Relaxed structures from a DFT study of an adlayer of CN on Co/Si-terminated CoSi(100)

They can include metastable forms and reference structures, such as a clean host or a free molecule. Learned potentials proposed many of the starting structures, and made any amorphous part.

A slab (C12Co48N12Si48), relaxed in rev-vdW-DF2 with the first 48 atoms held:
120
Lattice="12.4992 0 0 -3.1248 9.3744 0 0 0 25" pbc="T T F"
Co 0 2.219 6
Co 6.25 2.219 6
Co 3.125 5.344 6
Co 9.374 5.344 6
Co 0 8.469 6
Co 6.25 8.469 6
Si 0.983 0 6.055
Si 7.232 0 6.055
Si 4.107 3.125 6.055
Si 10.357 3.125 6.055
Si 0.983 6.25 6.055
Si 7.232 6.25 6.055
Si 4.687 0.58 6.874
Si 10.937 0.58 6.874
Co 2.468 1.562 6.929
Co 8.718 1.562 6.929
Si 1.562 3.704 6.874
Si 7.812 3.704 6.874
Co -0.657 4.687 6.929
Co 5.593 4.687 6.929
Si -1.562 6.829 6.874
Si 4.687 6.829 6.874
Co 2.468 7.812 6.929
Co 8.718 7.812 6.929
Co 4.687 2.468 8.21
Co 10.937 2.468 8.21
Co 1.562 5.593 8.21
Co 7.812 5.593 8.21
Co -1.562 8.718 8.21
Co 4.687 8.718 8.21
Si 0.58 1.562 8.264
Si 6.829 1.562 8.264
Si 3.704 4.687 8.264
Si 9.954 4.687 8.264
Si 0.58 7.812 8.264
Si 6.829 7.812 8.264
Co 5.344 0 9.139
Co 11.594 0 9.139
Si 3.125 0.983 9.084
Si 9.374 0.983 9.084
Co 2.219 3.125 9.139
Co 8.469 3.125 9.139
Si 0 4.107 9.084
Si 6.25 4.107 9.084
Co -0.906 6.25 9.139
Co 5.344 6.25 9.139
Si 3.125 7.232 9.084
Si 9.374 7.232 9.084
Co 0.008 2.223 10.394
Co 6.254 2.225 10.424
Co 9.375 5.329 10.413
Co 3.135 5.357 10.403
Co 0.001 8.475 10.412
Co 6.25 8.477 10.419
Si 0.987 0.006 10.454
Si 4.11 3.139 10.469
Si 10.359 3.103 10.511
Si 7.229 6.228 10.49
Si 0.976 6.274 10.489
Si 4.102 9.372 10.519
Si 10.97 0.542 11.288
Si 4.663 0.572 11.329
Co 2.501 1.564 11.276
Si 1.565 3.698 11.259
Si 7.807 3.681 11.297
Si -1.568 6.784 11.271
Si 4.676 6.818 11.299
Co 8.747 1.537 11.425
Co -0.657 4.646 11.405
Co 5.607 4.686 11.358
Co 2.475 7.788 11.364
Co 8.68 7.766 11.374
Co 1.632 5.563 12.55
Co -1.601 8.619 12.488
Co 11.077 2.329 12.611
Co 4.663 2.472 12.59
Co 7.843 5.505 12.624
Co 4.791 8.652 12.638
Si 0.725 1.569 12.657
Si 6.817 1.641 12.664
Si 3.73 4.742 12.67
Si 9.959 4.758 12.693
Si 6.869 7.873 12.686
Si 0.541 8.066 12.752
Co 2.272 3.114 13.439
Co 2.298 9.337 13.524
Co 8.457 3.092 13.622
Si 0.132 4.012 13.648
Co -0.907 6.218 13.589
Co 5.345 6.184 13.649
Co 8.73 9.289 13.629
Si 9.494 0.882 13.749
Si 9.477 7.138 13.714
Si 3.2 7.186 13.664
Si 6.201 3.995 13.786
C 0.742 6.297 14.245
C 10.139 3.145 14.269
C 6.989 6.305 14.342
C 1.028 0.096 14.41
C 6.94 0.089 14.449
C 3.861 2.369 14.412
N 4.974 2.999 14.554
N 11.341 3.146 14.58
N 1.922 6.324 14.595
N 8.147 0.1 14.694
N 8.176 6.294 14.654
Si 3.782 0.554 15.04
N 2.036 0.205 15.067
C 1.678 3.548 15.142
C 10.967 0.292 15.222
C 7.66 3.464 15.259
C -1.604 6.528 15.283
C 4.584 6.561 15.301
N 10.465 0.634 16.233
N 1.29 3.775 16.232
N 7.197 3.782 16.295
N -1.943 6.781 16.379
N 4.201 6.856 16.371
C 4.266 0.396 16.794
N 4.674 0.284 17.879

A slab (C14Co48N14Si48), relaxed in rev-vdW-DF2 with the first 48 atoms held:
124
Lattice="12.4992 0 0 -3.1248 9.3744 0 0 0 25" pbc="T T F"
Co 0 2.219 6
Co 6.25 2.219 6
Co 3.125 5.344 6
Co 9.374 5.344 6
Co 0 8.469 6
Co 6.25 8.469 6
Si 0.983 0 6.055
Si 7.232 0 6.055
Si 4.107 3.125 6.055
Si 10.357 3.125 6.055
Si 0.983 6.25 6.055
Si 7.232 6.25 6.055
Si 4.687 0.58 6.874
Si 10.937 0.58 6.874
Co 2.468 1.562 6.929
Co 8.718 1.562 6.929
Si 1.562 3.704 6.874
Si 7.812 3.704 6.874
Co -0.657 4.687 6.929
Co 5.593 4.687 6.929
Si -1.562 6.829 6.874
Si 4.687 6.829 6.874
Co 2.468 7.812 6.929
Co 8.718 7.812 6.929
Co 4.687 2.468 8.21
Co 10.937 2.468 8.21
Co 1.562 5.593 8.21
Co 7.812 5.593 8.21
Co -1.562 8.718 8.21
Co 4.687 8.718 8.21
Si 0.58 1.562 8.264
Si 6.829 1.562 8.264
Si 3.704 4.687 8.264
Si 9.954 4.687 8.264
Si 0.58 7.812 8.264
Si 6.829 7.812 8.264
Co 5.344 0 9.139
Co 11.594 0 9.139
Si 3.125 0.983 9.084
Si 9.374 0.983 9.084
Co 2.219 3.125 9.139
Co 8.469 3.125 9.139
Si 0 4.107 9.084
Si 6.25 4.107 9.084
Co -0.906 6.25 9.139
Co 5.344 6.25 9.139
Si 3.125 7.232 9.084
Si 9.374 7.232 9.084
Co 0.006 2.215 10.41
Co 6.233 2.2 10.411
Co 3.139 5.383 10.413
Co 9.416 5.361 10.381
Co -0.001 8.462 10.411
Co 6.234 8.46 10.439
Si 10.364 3.12 10.469
Si 4.085 3.167 10.498
Si 7.227 6.239 10.546
Si 0.991 6.274 10.489
Si -2.14 9.34 10.488
Si 4.116 9.355 10.505
Si 10.942 0.546 11.227
Co -0.634 4.694 11.239
Si 4.668 0.528 11.277
Co 2.467 1.553 11.305
Co 8.775 1.571 11.323
Si 7.745 3.684 11.315
Co 5.602 4.682 11.291
Co 8.704 7.813 11.344
Si 1.504 3.718 11.383
Si -1.582 6.754 11.394
Co 2.509 7.835 11.36
Si 4.611 6.759 11.54
Co 8.187 5.476 12.538
Si 6.859 1.596 12.638
Co 4.614 2.304 12.569
Co 10.982 2.265 12.624
Co 1.758 5.617 12.556
Co -1.512 8.614 12.606
Si 0.713 1.559 12.692
Co 4.713 8.788 12.654
Si 10.195 4.454 12.758
Si 0.668 7.857 12.76
Si 6.818 8.063 12.787
Si 3.878 4.619 12.896
Co 8.452 3.051 13.486
Co 11.783 0.017 13.56
Co 2.207 3.033 13.575
Co 5.29 0.175 13.681
Si 3.017 0.832 13.729
Co -0.134 4.481 13.703
Co 5.677 5.958 13.683
C 7.373 6.429 14.013
Si 8.712 0.911 14.186
N 10.477 1.246 14.19
C 5.383 1.963 14.282
C 1.196 5.608 14.303
N 8.587 6.339 14.32
Si 9.933 7.521 14.277
C 11.643 1.779 14.44
Si 6.8 4.103 14.806
C -1.113 5.471 14.769
Si 0.457 2.924 15.116
C 4.817 6.261 15.142
N 5.8 2.698 15.175
C 9.035 3.325 15.206
C 2.862 3.419 15.271
N -1.543 6.474 15.278
C 2.267 8.954 15.314
N 1.562 6.141 15.374
C 8.817 8.74 15.37
C 2.595 0.437 15.495
C 8.438 0.409 15.935
N 9.657 3.444 16.199
N 4.274 6.542 16.19
Si 2.666 7.003 16.18
N 3.276 3.757 16.317
C 7.032 4.841 16.484
N 2.279 8.627 16.503
N 8.721 8.615 16.538
N 2.333 0.127 16.59
C 0.401 2.918 16.935
N 8.265 0.012 17.017
N 7.048 5.397 17.506
N 0.301 2.973 18.094

A slab (C14Co48N14Si48), relaxed in rev-vdW-DF2 with the first 48 atoms held:
124
Lattice="12.4992 0 0 -3.1248 9.3744 0 0 0 25" pbc="T T F"
Co 0 2.219 6
Co 6.25 2.219 6
Co 3.125 5.344 6
Co 9.374 5.344 6
Co 0 8.469 6
Co 6.25 8.469 6
Si 0.983 0 6.055
Si 7.232 0 6.055
Si 4.107 3.125 6.055
Si 10.357 3.125 6.055
Si 0.983 6.25 6.055
Si 7.232 6.25 6.055
Si 4.687 0.58 6.874
Si 10.937 0.58 6.874
Co 2.468 1.562 6.929
Co 8.718 1.562 6.929
Si 1.562 3.704 6.874
Si 7.812 3.704 6.874
Co -0.657 4.687 6.929
Co 5.593 4.687 6.929
Si -1.562 6.829 6.874
Si 4.687 6.829 6.874
Co 2.468 7.812 6.929
Co 8.718 7.812 6.929
Co 4.687 2.468 8.21
Co 10.937 2.468 8.21
Co 1.562 5.593 8.21
Co 7.812 5.593 8.21
Co -1.562 8.718 8.21
Co 4.687 8.718 8.21
Si 0.58 1.562 8.264
Si 6.829 1.562 8.264
Si 3.704 4.687 8.264
Si 9.954 4.687 8.264
Si 0.58 7.812 8.264
Si 6.829 7.812 8.264
Co 5.344 0 9.139
Co 11.594 0 9.139
Si 3.125 0.983 9.084
Si 9.374 0.983 9.084
Co 2.219 3.125 9.139
Co 8.469 3.125 9.139
Si 0 4.107 9.084
Si 6.25 4.107 9.084
Co -0.906 6.25 9.139
Co 5.344 6.25 9.139
Si 3.125 7.232 9.084
Si 9.374 7.232 9.084
Co -0.01 2.224 10.414
Co 6.246 2.204 10.4
Co 3.176 5.386 10.367
Co 9.423 5.367 10.38
Co -0.005 8.431 10.44
Si 10.354 3.148 10.466
Si 4.1 3.182 10.486
Si 1.016 6.244 10.516
Si 7.219 6.253 10.547
Co 6.205 8.45 10.465
Si 4.102 9.332 10.54
Si -2.154 9.356 10.459
Si 4.68 0.547 11.243
Si 10.909 0.561 11.236
Co -0.611 4.713 11.236
Co 2.467 1.572 11.29
Co 8.753 1.583 11.309
Si 7.756 3.701 11.316
Co 5.6 4.684 11.319
Co 8.681 7.84 11.335
Si 1.524 3.683 11.351
Si -1.611 6.779 11.399
Co 2.446 7.819 11.391
Si 4.593 6.739 11.549
Co 4.68 2.342 12.549
Co 1.995 5.43 12.539
Co 8.189 5.506 12.52
Si 0.647 1.619 12.639
Si 6.88 1.626 12.637
Co 10.944 2.326 12.609
Co -1.589 8.699 12.584
Si 10.196 4.527 12.782
Si 0.515 7.93 12.82
Si 6.802 8.083 12.823
Co 4.624 8.732 12.781
Si 4.014 4.499 13.15
Si 3.059 0.857 13.437
Co 8.461 3.077 13.496
Co 11.745 0.111 13.584
Co 5.235 0.212 13.647
Co -0.169 4.791 13.672
Co 5.817 5.883 13.69
Co 2.182 2.994 13.802
C 0.96 6.374 13.821
C 7.486 6.473 14.013
N 10.412 1.333 14.185
Si 8.663 0.913 14.262
C 5.376 1.979 14.314
N 2.157 6.35 14.318
N 8.704 6.398 14.307
Si -2.529 7.663 14.336
Si 3.219 7.773 14.439
C 11.575 1.874 14.452
Si 6.816 4.091 14.864
C -0.967 5.769 14.885
C 2.197 1.651 15.108
Si 0.234 3.198 15.114
C 4.985 6.512 15.103
N 5.798 2.684 15.22
C 9.107 3.512 15.163
C 3.087 3.945 15.165
N -1.444 6.748 15.4
C 8.785 8.836 15.402
C 1.863 8.957 15.399
N 4.295 7.226 15.773
N 2.217 0.829 15.963
C 8.329 0.704 16.054
N 9.809 3.709 16.088
N 3.544 4.305 16.186
C 7.029 4.859 16.527
N 1.633 8.583 16.493
N 8.669 8.733 16.571
C 0.319 3.274 16.93
N 8.036 0.621 17.179
N 7.068 5.479 17.511
N 0.407 3.361 18.088

A slab (C14Co48N14Si48), relaxed in rev-vdW-DF2 with the first 48 atoms held:
124
Lattice="12.4992 0 0 -3.1248 9.3744 0 0 0 25" pbc="T T F"
Co 0 2.219 6
Co 6.25 2.219 6
Co 3.125 5.344 6
Co 9.374 5.344 6
Co 0 8.469 6
Co 6.25 8.469 6
Si 0.983 0 6.055
Si 7.232 0 6.055
Si 4.107 3.125 6.055
Si 10.357 3.125 6.055
Si 0.983 6.25 6.055
Si 7.232 6.25 6.055
Si 4.687 0.58 6.874
Si 10.937 0.58 6.874
Co 2.468 1.562 6.929
Co 8.718 1.562 6.929
Si 1.562 3.704 6.874
Si 7.812 3.704 6.874
Co -0.657 4.687 6.929
Co 5.593 4.687 6.929
Si -1.562 6.829 6.874
Si 4.687 6.829 6.874
Co 2.468 7.812 6.929
Co 8.718 7.812 6.929
Co 4.687 2.468 8.21
Co 10.937 2.468 8.21
Co 1.562 5.593 8.21
Co 7.812 5.593 8.21
Co -1.562 8.718 8.21
Co 4.687 8.718 8.21
Si 0.58 1.562 8.264
Si 6.829 1.562 8.264
Si 3.704 4.687 8.264
Si 9.954 4.687 8.264
Si 0.58 7.812 8.264
Si 6.829 7.812 8.264
Co 5.344 0 9.139
Co 11.594 0 9.139
Si 3.125 0.983 9.084
Si 9.374 0.983 9.084
Co 2.219 3.125 9.139
Co 8.469 3.125 9.139
Si 0 4.107 9.084
Si 6.25 4.107 9.084
Co -0.906 6.25 9.139
Co 5.344 6.25 9.139
Si 3.125 7.232 9.084
Si 9.374 7.232 9.084
Co -0.031 2.226 10.422
Co 6.263 2.204 10.431
Co 9.369 5.34 10.415
Co 3.131 5.35 10.39
Co 0.001 8.458 10.413
Co 6.269 8.493 10.409
Si 7.23 0.024 10.479
Si 4.119 3.093 10.519
Si 10.343 3.122 10.511
Si 7.236 6.223 10.522
Si 0.983 6.257 10.486
Si -2.147 9.373 10.476
Si 4.639 0.559 11.322
Si 10.96 0.612 11.311
Co 2.459 1.546 11.262
Si 1.582 3.655 11.259
Si 7.765 3.666 11.342
Co 5.6 4.684 11.261
Si -1.586 6.822 11.267
Si 4.686 6.825 11.253
Co 8.77 1.551 11.402
Co -0.65 4.692 11.351
Co 2.454 7.791 11.405
Co 8.7 7.783 11.385
Co 1.626 5.438 12.545
Co 4.747 8.681 12.537
Si 3.803 4.809 12.625
Co -1.554 8.658 12.586
Si 0.666 1.667 12.676
Si 6.868 1.671 12.717
Co 4.768 2.326 12.658
Si 9.975 4.744 12.665
Co 7.872 5.412 12.694
Si 6.856 7.937 12.658
Si 0.558 7.978 12.7
Co 11.023 2.531 12.762
Co 5.296 6.348 13.535
Co 11.651 0.031 13.615
Co 2.406 3.051 13.563
Si -0.043 4.103 13.637
Co -0.952 6.248 13.556
Si 3.155 7.145 13.646
Co 8.445 2.995 13.746
Si 9.439 7.205 13.677
Co 2.181 9.284 13.706
Si 9.497 0.911 13.75
C 7.011 0.047 14.236
C 4.051 3.445 14.16
C 0.721 6.255 14.167
C 6.947 6.36 14.185
C 0.821 0.095 14.296
C 10.45 3.2 14.406
N 5.23 3.299 14.526
N 1.915 6.143 14.488
N 5.089 9.264 14.497
N 2.011 0.079 14.583
Si 3.488 1.094 14.613
N 8.152 6.374 14.564
Si 6.77 4.13 14.768
C 1.343 3.318 14.971
C -1.656 6.646 15.232
C 4.531 6.671 15.202
C 10.881 0.339 15.284
C 7.743 2.352 15.345
N 9.947 3.701 15.372
C 1.564 8.78 15.377
N 0.367 3.752 15.523
N 10.464 0.623 16.347
C 3.506 1.776 16.326
N 4.139 6.875 16.293
N -2.039 6.986 16.29
N 7.272 1.979 16.359
N 1.211 8.363 16.418
C 6.763 4.822 16.46
N 3.438 2.309 17.36
N 6.773 5.292 17.525

A slab (C15Co48N15Si48), relaxed in rev-vdW-DF2 with the first 48 atoms held:
126
Lattice="12.4992 0 0 -3.1248 9.3744 0 0 0 25" pbc="T T F"
Co 0 2.219 6
Co 6.25 2.219 6
Co 3.125 5.344 6
Co 9.374 5.344 6
Co 0 8.469 6
Co 6.25 8.469 6
Si 0.983 0 6.055
Si 7.232 0 6.055
Si 4.107 3.125 6.055
Si 10.357 3.125 6.055
Si 0.983 6.25 6.055
Si 7.232 6.25 6.055
Si 4.687 0.58 6.874
Si 10.937 0.58 6.874
Co 2.468 1.562 6.929
Co 8.718 1.562 6.929
Si 1.562 3.704 6.874
Si 7.812 3.704 6.874
Co -0.657 4.687 6.929
Co 5.593 4.687 6.929
Si -1.562 6.829 6.874
Si 4.687 6.829 6.874
Co 2.468 7.812 6.929
Co 8.718 7.812 6.929
Co 4.687 2.468 8.21
Co 10.937 2.468 8.21
Co 1.562 5.593 8.21
Co 7.812 5.593 8.21
Co -1.562 8.718 8.21
Co 4.687 8.718 8.21
Si 0.58 1.562 8.264
Si 6.829 1.562 8.264
Si 3.704 4.687 8.264
Si 9.954 4.687 8.264
Si 0.58 7.812 8.264
Si 6.829 7.812 8.264
Co 5.344 0 9.139
Co 11.594 0 9.139
Si 3.125 0.983 9.084
Si 9.374 0.983 9.084
Co 2.219 3.125 9.139
Co 8.469 3.125 9.139
Si 0 4.107 9.084
Si 6.25 4.107 9.084
Co -0.906 6.25 9.139
Co 5.344 6.25 9.139
Si 3.125 7.232 9.084
Si 9.374 7.232 9.084
Co 0.013 2.227 10.395
Co 6.226 2.21 10.431
Co 9.37 5.327 10.425
Co 3.141 5.358 10.415
Co -0.01 8.444 10.427
Co 6.259 8.493 10.396
Si 7.22 0.028 10.487
Si 4.107 3.104 10.538
Si 10.348 3.141 10.486
Si 7.243 6.224 10.521
Si 0.978 6.256 10.494
Si -2.13 9.335 10.525
Si 4.644 0.523 11.324
Si 10.959 0.58 11.256
Co 2.486 1.542 11.277
Si 1.592 3.687 11.278
Si 7.749 3.681 11.325
Co 5.581 4.707 11.255
Si -1.615 6.788 11.328
Si 4.729 6.866 11.252
Co 8.714 7.804 11.259
Co 8.708 1.562 11.391
Co -0.639 4.672 11.389
Co 2.486 7.795 11.376
Co 11.016 2.419 12.54
Si 0.664 1.642 12.63
Co 1.67 5.544 12.558
Si 6.936 7.977 12.638
Co 4.766 8.703 12.554
Si 6.789 1.701 12.715
Si 9.969 4.787 12.704
Si 3.852 4.962 12.672
Co 7.85 5.426 12.695
Si 0.591 7.887 12.709
Co -1.543 8.506 12.714
Co 4.623 2.213 12.769
Co 2.183 3.08 13.517
Co 11.635 0.095 13.561
Co 5.438 6.42 13.59
Si 9.483 0.907 13.652
Co 8.471 3.027 13.7
Si 0.129 3.989 13.651
Co -0.871 6.12 13.725
Si 3.243 7.175 13.732
Co 2.224 9.243 13.702
N 3.94 3.694 13.972
C 0.815 0.19 14.193
C 5.143 3.34 14.224
C 7.138 6.547 14.168
C 7.015 0.084 14.294
C 10.147 3.191 14.272
C 0.807 6.263 14.308
N 2.019 0.149 14.529
N 11.353 3.056 14.497
N 8.347 6.431 14.474
N 5.096 9.347 14.52
Si 3.493 1.136 14.566
N 2.012 6.14 14.552
Si 6.737 4.247 14.652
Si 9.868 7.305 14.689
C 10.855 0.434 15.218
C 1.492 3.375 15.218
C 4.649 6.73 15.248
C 7.75 2.522 15.329
C 1.471 8.806 15.338
C -1.566 5.605 15.366
C 3.829 1.96 16.18
N 10.416 0.711 16.275
N 7.304 2.118 16.343
N 1.062 3.686 16.269
C 6.781 4.934 16.349
N 4.17 7.001 16.289
N 10.513 5.195 16.387
C -2.623 7.992 16.387
N 1.038 8.412 16.359
N 4.148 2.548 17.135
N 6.87 5.419 17.404
N -2.584 8.471 17.448

A slab (C15Co48N15Si48), relaxed in rev-vdW-DF2 with the first 48 atoms held:
126
Lattice="12.4992 0 0 -3.1248 9.3744 0 0 0 25" pbc="T T F"
Co 0 2.219 6
Co 6.25 2.219 6
Co 3.125 5.344 6
Co 9.374 5.344 6
Co 0 8.469 6
Co 6.25 8.469 6
Si 0.983 0 6.055
Si 7.232 0 6.055
Si 4.107 3.125 6.055
Si 10.357 3.125 6.055
Si 0.983 6.25 6.055
Si 7.232 6.25 6.055
Si 4.687 0.58 6.874
Si 10.937 0.58 6.874
Co 2.468 1.562 6.929
Co 8.718 1.562 6.929
Si 1.562 3.704 6.874
Si 7.812 3.704 6.874
Co -0.657 4.687 6.929
Co 5.593 4.687 6.929
Si -1.562 6.829 6.874
Si 4.687 6.829 6.874
Co 2.468 7.812 6.929
Co 8.718 7.812 6.929
Co 4.687 2.468 8.21
Co 10.937 2.468 8.21
Co 1.562 5.593 8.21
Co 7.812 5.593 8.21
Co -1.562 8.718 8.21
Co 4.687 8.718 8.21
Si 0.58 1.562 8.264
Si 6.829 1.562 8.264
Si 3.704 4.687 8.264
Si 9.954 4.687 8.264
Si 0.58 7.812 8.264
Si 6.829 7.812 8.264
Co 5.344 0 9.139
Co 11.594 0 9.139
Si 3.125 0.983 9.084
Si 9.374 0.983 9.084
Co 2.219 3.125 9.139
Co 8.469 3.125 9.139
Si 0 4.107 9.084
Si 6.25 4.107 9.084
Co -0.906 6.25 9.139
Co 5.344 6.25 9.139
Si 3.125 7.232 9.084
Si 9.374 7.232 9.084
Co -0.025 2.233 10.413
Co 6.256 2.199 10.428
Co 9.367 5.33 10.419
Co 3.141 5.355 10.392
Co -0.004 8.447 10.428
Co 6.268 8.497 10.402
Si 7.23 0.014 10.488
Si 4.119 3.09 10.52
Si 10.339 3.14 10.505
Si 7.244 6.226 10.527
Si 0.983 6.264 10.491
Si -2.143 9.349 10.506
Si 4.64 0.541 11.323
Si 10.961 0.625 11.302
Co 2.453 1.533 11.262
Si 1.588 3.665 11.251
Co -0.641 4.71 11.348
Co 5.612 4.679 11.253
Si -1.638 6.811 11.314
Si 4.722 6.82 11.258
Co 8.698 7.825 11.256
Co 8.758 1.546 11.398
Si 7.764 3.659 11.358
Co 2.475 7.784 11.408
Co 1.662 5.458 12.54
Co 4.781 8.651 12.539
Si 3.839 4.818 12.62
Si 6.836 1.65 12.71
Si 0.652 1.684 12.654
Co 4.731 2.3 12.665
Co 11.013 2.574 12.697
Si 9.98 4.802 12.697
Co 7.87 5.42 12.706
Si 0.572 7.955 12.719
Si 6.956 7.995 12.671
Co -1.562 8.567 12.66
Co 2.37 3.087 13.522
Co 11.627 0.161 13.593
Si -0.001 4.059 13.601
Co 5.418 6.327 13.565
Si 9.463 0.944 13.74
Co 8.376 2.983 13.706
Co -0.929 6.199 13.669
Si 3.239 7.129 13.67
Co 2.209 9.27 13.7
C 4.009 3.446 14.142
C 0.79 6.335 14.133
C 7.122 6.528 14.147
C 0.817 0.148 14.205
C 7.028 -0.001 14.255
C 10.367 3.212 14.313
N 2.034 0.104 14.494
N 5.184 3.317 14.522
N 1.971 6.136 14.481
N 8.324 6.372 14.501
N 5.111 9.24 14.498
Si 3.506 1.101 14.586
Si 6.701 4.225 14.654
Si 9.804 7.299 14.756
C 1.333 3.28 14.965
C 10.849 0.546 15.238
C 4.619 6.614 15.222
C 7.624 2.355 15.285
N 9.812 3.645 15.287
C 1.539 8.784 15.358
N 0.323 3.613 15.517
C -1.283 5.955 15.473
N 10.368 0.867 16.266
C 3.484 1.787 16.295
N 7.154 1.964 16.291
N 4.156 6.849 16.279
C 6.841 4.864 16.366
C 9.65 8.053 16.422
N 1.146 8.366 16.384
N -1.345 5.759 16.633
N 3.381 2.307 17.333
N 6.974 5.324 17.427
N 9.592 8.581 17.458

A slab (C15Co48N15Si48), relaxed in rev-vdW-DF2 with the first 48 atoms held:
126
Lattice="12.4992 0 0 -3.1248 9.3744 0 0 0 25" pbc="T T F"
Co 0 2.219 6
Co 6.25 2.219 6
Co 3.125 5.344 6
Co 9.374 5.344 6
Co 0 8.469 6
Co 6.25 8.469 6
Si 0.983 0 6.055
Si 7.232 0 6.055
Si 4.107 3.125 6.055
Si 10.357 3.125 6.055
Si 0.983 6.25 6.055
Si 7.232 6.25 6.055
Si 4.687 0.58 6.874
Si 10.937 0.58 6.874
Co 2.468 1.562 6.929
Co 8.718 1.562 6.929
Si 1.562 3.704 6.874
Si 7.812 3.704 6.874
Co -0.657 4.687 6.929
Co 5.593 4.687 6.929
Si -1.562 6.829 6.874
Si 4.687 6.829 6.874
Co 2.468 7.812 6.929
Co 8.718 7.812 6.929
Co 4.687 2.468 8.21
Co 10.937 2.468 8.21
Co 1.562 5.593 8.21
Co 7.812 5.593 8.21
Co -1.562 8.718 8.21
Co 4.687 8.718 8.21
Si 0.58 1.562 8.264
Si 6.829 1.562 8.264
Si 3.704 4.687 8.264
Si 9.954 4.687 8.264
Si 0.58 7.812 8.264
Si 6.829 7.812 8.264
Co 5.344 0 9.139
Co 11.594 0 9.139
Si 3.125 0.983 9.084
Si 9.374 0.983 9.084
Co 2.219 3.125 9.139
Co 8.469 3.125 9.139
Si 0 4.107 9.084
Si 6.25 4.107 9.084
Co -0.906 6.25 9.139
Co 5.344 6.25 9.139
Si 3.125 7.232 9.084
Si 9.374 7.232 9.084
Co -0.003 2.198 10.407
Co 6.256 2.253 10.445
Co 3.151 5.348 10.397
Co 9.349 5.349 10.416
Co -0.022 8.446 10.435
Co 6.259 8.468 10.396
Si 7.213 0.036 10.496
Si 4.12 3.123 10.48
Si 10.344 3.128 10.51
Si 0.985 6.238 10.526
Si 7.232 6.234 10.537
Si -2.151 9.335 10.507
Si 4.687 6.833 11.247
Si 4.649 0.564 11.328
Si 10.922 0.597 11.265
Co 2.476 1.52 11.282
Co 8.715 1.55 11.348
Si 1.59 3.6 11.275
Co -0.63 4.649 11.299
Co 5.663 4.693 11.327
Si -1.59 6.801 11.315
Co 8.707 7.815 11.295
Si 7.84 3.754 11.376
Co 2.442 7.806 11.432
Co 4.777 8.688 12.543
Co 4.643 2.412 12.6
Co 11.14 2.507 12.644
Co 1.733 5.364 12.558
Si 0.684 1.481 12.685
Si 3.86 4.665 12.656
Si 9.915 4.917 12.673
Si 6.927 7.806 12.697
Si 0.474 8.041 12.715
Co -1.773 8.547 12.741
Si 6.786 1.927 12.777
Co 7.686 5.565 12.884
Co 8.697 3.035 13.533
Co -0.73 6.078 13.493
Co 5.331 6.273 13.453
Si 3.225 7.179 13.55
Co 8.419 9.365 13.459
Si 9.451 0.88 13.55
Co 2.454 2.766 13.573
Si 0.091 3.974 13.567
Co 2.049 9.353 13.749
C 6.927 0.164 14.183
C 0.885 6.283 14.152
C 10.602 3.088 14.304
C 4.13 3.229 14.336
N 8.125 0.084 14.504
N 2.068 6.171 14.5
C -2.63 8.553 14.563
N -1.429 9.04 14.617
Si 3.064 0.788 14.725
C 6.769 5.602 14.685
N 7.882 6.293 14.749
C 7.67 2.923 14.936
C 1.423 3.232 14.962
C -1.533 6.05 15.031
C 10.932 0.466 15.14
C 4.762 6.802 15.133
N 10.047 3.426 15.311
N 4.576 3.725 15.361
C 1.573 8.798 15.445
N 0.474 3.723 15.512
Si 9.011 7.225 15.687
N 7.071 3.013 15.972
Si 6.014 4.407 16.013
N 10.374 6.176 16.064
N 10.583 0.748 16.23
N 4.497 7.027 16.261
C 2.95 1.388 16.477
N 1.316 8.31 16.485
C 8.29 7.647 17.297
N 2.802 1.863 17.53
C 5.856 4.925 17.739
N 7.893 7.769 18.384
N 5.831 5.17 18.876
